Relaxed structures from a DFT study of the reaction C2H5* → H* + C2H4(g) (β-hydride elimination; the group's β H atom goes to the Ge atom that bore the alkyl) at the two atoms of one dimer (Ge-C2H5 and Ge-H) on otherwise H-covered Si(001)-2×1, with its top layer of Ge

They can include metastable forms and reference structures, such as a clean host or a free molecule. Learned potentials proposed many of the starting structures, and made any amorphous part.

A slab (C2Ge16H52Si96), relaxed in r2SCAN+rVV10 with the first 64 atoms held:
166
Lattice="15.3748 0 0 0 15.3748 0 0 0 27.5" pbc="T T F"
H 1.922 0.789 6
H 5.766 0.789 6
H 9.609 0.789 6
H 13.453 0.789 6
H 1.922 3.055 6
H 5.766 3.055 6
H 9.609 3.055 6
H 13.453 3.055 6
H 1.922 4.633 6
H 5.766 4.633 6
H 9.609 4.633 6
H 13.453 4.633 6
H 1.922 6.899 6
H 5.766 6.899 6
H 9.609 6.899 6
H 13.453 6.899 6
H 1.922 8.476 6
H 5.766 8.476 6
H 9.609 8.476 6
H 13.453 8.476 6
H 1.922 10.742 6
H 5.766 10.742 6
H 9.609 10.742 6
H 13.453 10.742 6
H 1.922 12.32 6
H 5.766 12.32 6
H 9.609 12.32 6
H 13.453 12.32 6
H 1.922 14.586 6
H 5.766 14.586 6
H 9.609 14.586 6
H 13.453 14.586 6
Si 1.922 1.922 6.968
Si 5.766 1.922 6.968
Si 9.609 1.922 6.968
Si 13.453 1.922 6.968
Si 1.922 5.766 6.968
Si 5.766 5.766 6.968
Si 9.609 5.766 6.968
Si 13.453 5.766 6.968
Si 1.922 9.609 6.968
Si 5.766 9.609 6.968
Si 9.609 9.609 6.968
Si 13.453 9.609 6.968
Si 1.922 13.453 6.968
Si 5.766 13.453 6.968
Si 9.609 13.453 6.968
Si 13.453 13.453 6.968
Si 0 1.922 8.327
Si 3.844 1.922 8.327
Si 7.687 1.922 8.327
Si 11.531 1.922 8.327
Si 0 5.766 8.327
Si 3.844 5.766 8.327
Si 7.687 5.766 8.327
Si 11.531 5.766 8.327
Si 0 9.609 8.327
Si 3.844 9.609 8.327
Si 7.687 9.609 8.327
Si 11.531 9.609 8.327
Si 0 13.453 8.327
Si 3.844 13.453 8.327
Si 7.687 13.453 8.327
Si 11.531 13.453 8.327
Si 3.874 0 9.685
Si 7.658 0 9.685
Si 11.559 0 9.684
Si 15.346 0 9.684
Si 3.876 3.844 9.685
Si 7.656 3.844 9.686
Si 11.557 3.843 9.681
Si 15.348 3.842 9.681
Si 3.875 7.687 9.686
Si 7.657 7.687 9.686
Si 11.558 7.687 9.683
Si 15.347 7.687 9.683
Si 3.876 11.53 9.685
Si 7.656 11.53 9.686
Si 11.557 11.532 9.681
Si 15.348 11.532 9.681
Si 1.922 0 10.967
Si 9.608 0 10.968
Si 1.924 3.843 10.966
Si 9.607 3.845 10.967
Si 1.923 7.687 10.967
Si 9.608 7.687 10.969
Si 1.924 11.531 10.966
Si 9.607 11.529 10.967
Si 5.766 0 11.12
Si 13.453 0 11.116
Si 5.765 3.849 11.126
Si 13.453 3.836 11.106
Si 5.766 7.687 11.124
Si 13.453 7.687 11.112
Si 5.765 11.525 11.126
Si 13.453 11.538 11.106
Si 1.922 1.922 12.286
Si 9.608 1.923 12.286
Si 1.923 5.764 12.285
Si 9.607 5.766 12.289
Si 1.923 9.61 12.285
Si 9.607 9.609 12.289
Si 1.922 13.452 12.286
Si 9.609 13.452 12.286
Si 5.766 1.923 12.52
Si 13.453 1.921 12.514
Si 5.768 5.772 12.532
Si 13.453 5.755 12.497
Si 5.768 9.603 12.532
Si 13.453 9.62 12.497
Si 5.766 13.451 12.52
Si 13.453 13.453 12.514
Si 0.087 5.757 13.744
Si 11.445 5.758 13.745
Si 0.087 9.618 13.744
Si 11.446 9.616 13.745
Si 0.097 1.921 13.759
Si 3.745 1.923 13.763
Si 7.786 1.923 13.764
Si 11.434 1.922 13.759
Si 3.74 5.77 13.772
Si 7.793 5.781 13.778
Si 3.74 9.604 13.772
Si 7.793 9.594 13.778
Si 0.097 13.453 13.759
Si 3.745 13.452 13.763
Si 7.786 13.451 13.763
Si 11.434 13.453 13.759
Ge 0.674 0 15.035
Ge 3.165 0 15.037
Ge 8.366 0 15.037
Ge 10.856 0 15.035
Ge 0.67 3.845 15.034
Ge 3.161 3.844 15.04
Ge 8.369 3.846 15.038
Ge 10.86 3.846 15.034
Ge 0.629 7.687 15.01
Ge 3.107 7.687 15.037
Ge 10.9 7.687 15.009
Ge 0.67 11.53 15.034
Ge 3.161 11.531 15.04
Ge 8.369 11.528 15.038
Ge 10.86 11.528 15.033
Ge 8.421 7.687 15.071
H 0.065 7.687 16.438
H 11.476 7.688 16.435
H 0.107 0 16.462
H 3.729 0 16.465
H 7.802 0 16.465
H 11.423 0 16.462
H 0.1 3.848 16.459
H 3.723 3.843 16.469
H 7.81 3.836 16.47
H 11.429 3.849 16.46
H 3.577 7.687 16.494
H 0.1 11.526 16.459
H 3.724 11.533 16.469
H 7.811 11.538 16.47
H 11.43 11.527 16.46
H 5.869 6.805 16.574
H 5.869 8.566 16.572
C 7.814 7.686 16.948
C 6.301 7.686 17.056
H 8.255 6.805 17.421
H 8.255 8.567 17.421
H 5.967 7.687 18.097

A slab (Ge16H48Si96), relaxed in r2SCAN+rVV10 with the first 64 atoms held:
160
Lattice="15.3748 0 0 0 15.3748 0 0 0 27.5" pbc="T T F"
H 1.922 0.789 6
H 5.766 0.789 6
H 9.609 0.789 6
H 13.453 0.789 6
H 1.922 3.055 6
H 5.766 3.055 6
H 9.609 3.055 6
H 13.453 3.055 6
H 1.922 4.633 6
H 5.766 4.633 6
H 9.609 4.633 6
H 13.453 4.633 6
H 1.922 6.899 6
H 5.766 6.899 6
H 9.609 6.899 6
H 13.453 6.899 6
H 1.922 8.476 6
H 5.766 8.476 6
H 9.609 8.476 6
H 13.453 8.476 6
H 1.922 10.742 6
H 5.766 10.742 6
H 9.609 10.742 6
H 13.453 10.742 6
H 1.922 12.32 6
H 5.766 12.32 6
H 9.609 12.32 6
H 13.453 12.32 6
H 1.922 14.586 6
H 5.766 14.586 6
H 9.609 14.586 6
H 13.453 14.586 6
Si 1.922 1.922 6.968
Si 5.766 1.922 6.968
Si 9.609 1.922 6.968
Si 13.453 1.922 6.968
Si 1.922 5.766 6.968
Si 5.766 5.766 6.968
Si 9.609 5.766 6.968
Si 13.453 5.766 6.968
Si 1.922 9.609 6.968
Si 5.766 9.609 6.968
Si 9.609 9.609 6.968
Si 13.453 9.609 6.968
Si 1.922 13.453 6.968
Si 5.766 13.453 6.968
Si 9.609 13.453 6.968
Si 13.453 13.453 6.968
Si 0 1.922 8.327
Si 3.844 1.922 8.327
Si 7.687 1.922 8.327
Si 11.531 1.922 8.327
Si 0 5.766 8.327
Si 3.844 5.766 8.327
Si 7.687 5.766 8.327
Si 11.531 5.766 8.327
Si 0 9.609 8.327
Si 3.844 9.609 8.327
Si 7.687 9.609 8.327
Si 11.531 9.609 8.327
Si 0 13.453 8.327
Si 3.844 13.453 8.327
Si 7.687 13.453 8.327
Si 11.531 13.453 8.327
Si 3.873 0 9.684
Si 7.658 0 9.684
Si 11.561 0 9.684
Si 15.346 0 9.684
Si 3.873 3.844 9.684
Si 7.658 3.844 9.684
Si 11.56 3.844 9.684
Si 15.345 3.844 9.684
Si 3.873 7.687 9.684
Si 7.658 7.687 9.684
Si 11.56 7.687 9.684
Si 15.346 7.687 9.684
Si 3.873 11.531 9.684
Si 7.658 11.531 9.684
Si 11.56 11.531 9.684
Si 15.346 11.531 9.684
Si 1.922 0 10.967
Si 9.609 0 10.966
Si 1.922 3.844 10.966
Si 9.609 3.844 10.966
Si 1.922 7.688 10.966
Si 9.609 7.687 10.966
Si 1.921 11.532 10.966
Si 9.609 11.531 10.966
Si 5.766 0 11.118
Si 13.453 0 11.117
Si 5.766 3.844 11.117
Si 13.453 3.844 11.118
Si 5.765 7.688 11.118
Si 13.453 7.688 11.117
Si 5.766 11.531 11.117
Si 13.453 11.531 11.117
Si 1.922 1.922 12.285
Si 9.609 1.922 12.285
Si 1.922 5.766 12.285
Si 9.609 5.766 12.285
Si 1.921 9.609 12.285
Si 9.609 9.609 12.285
Si 1.922 13.453 12.286
Si 9.609 13.453 12.285
Si 5.766 1.922 12.517
Si 13.453 1.922 12.516
Si 5.766 5.765 12.517
Si 13.453 5.766 12.517
Si 5.765 9.609 12.517
Si 13.453 9.61 12.517
Si 5.765 13.453 12.517
Si 13.453 13.453 12.517
Si 0.097 1.922 13.76
Si 3.746 1.922 13.761
Si 7.785 1.923 13.761
Si 11.433 1.923 13.76
Si 0.098 5.766 13.76
Si 3.745 5.766 13.76
Si 7.785 5.766 13.76
Si 11.433 5.766 13.76
Si 0.098 9.61 13.76
Si 3.745 9.61 13.76
Si 7.785 9.61 13.761
Si 11.432 9.609 13.761
Si 0.098 13.454 13.761
Si 3.746 13.454 13.761
Si 7.785 13.454 13.76
Si 11.433 13.453 13.76
Ge 0.677 0.001 15.037
Ge 3.167 0.001 15.037
Ge 8.363 0 15.037
Ge 10.853 0.001 15.036
Ge 0.676 3.844 15.035
Ge 3.166 3.844 15.036
Ge 8.364 3.845 15.037
Ge 10.854 3.844 15.035
Ge 0.677 7.688 15.035
Ge 3.166 7.688 15.035
Ge 8.363 7.688 15.037
Ge 10.854 7.688 15.036
Ge 0.676 11.532 15.037
Ge 3.167 11.531 15.036
Ge 8.364 11.532 15.036
Ge 10.853 11.531 15.035
H 0.11 0.001 16.463
H 3.733 0.002 16.464
H 7.797 0 16.464
H 11.419 0.001 16.463
H 0.108 3.844 16.462
H 3.732 3.844 16.463
H 7.799 3.846 16.465
H 11.42 3.845 16.462
H 0.11 7.688 16.462
H 3.732 7.69 16.462
H 7.797 7.686 16.464
H 11.419 7.688 16.463
H 0.109 11.531 16.463
H 3.733 11.532 16.463
H 7.798 11.532 16.463
H 11.419 11.532 16.462
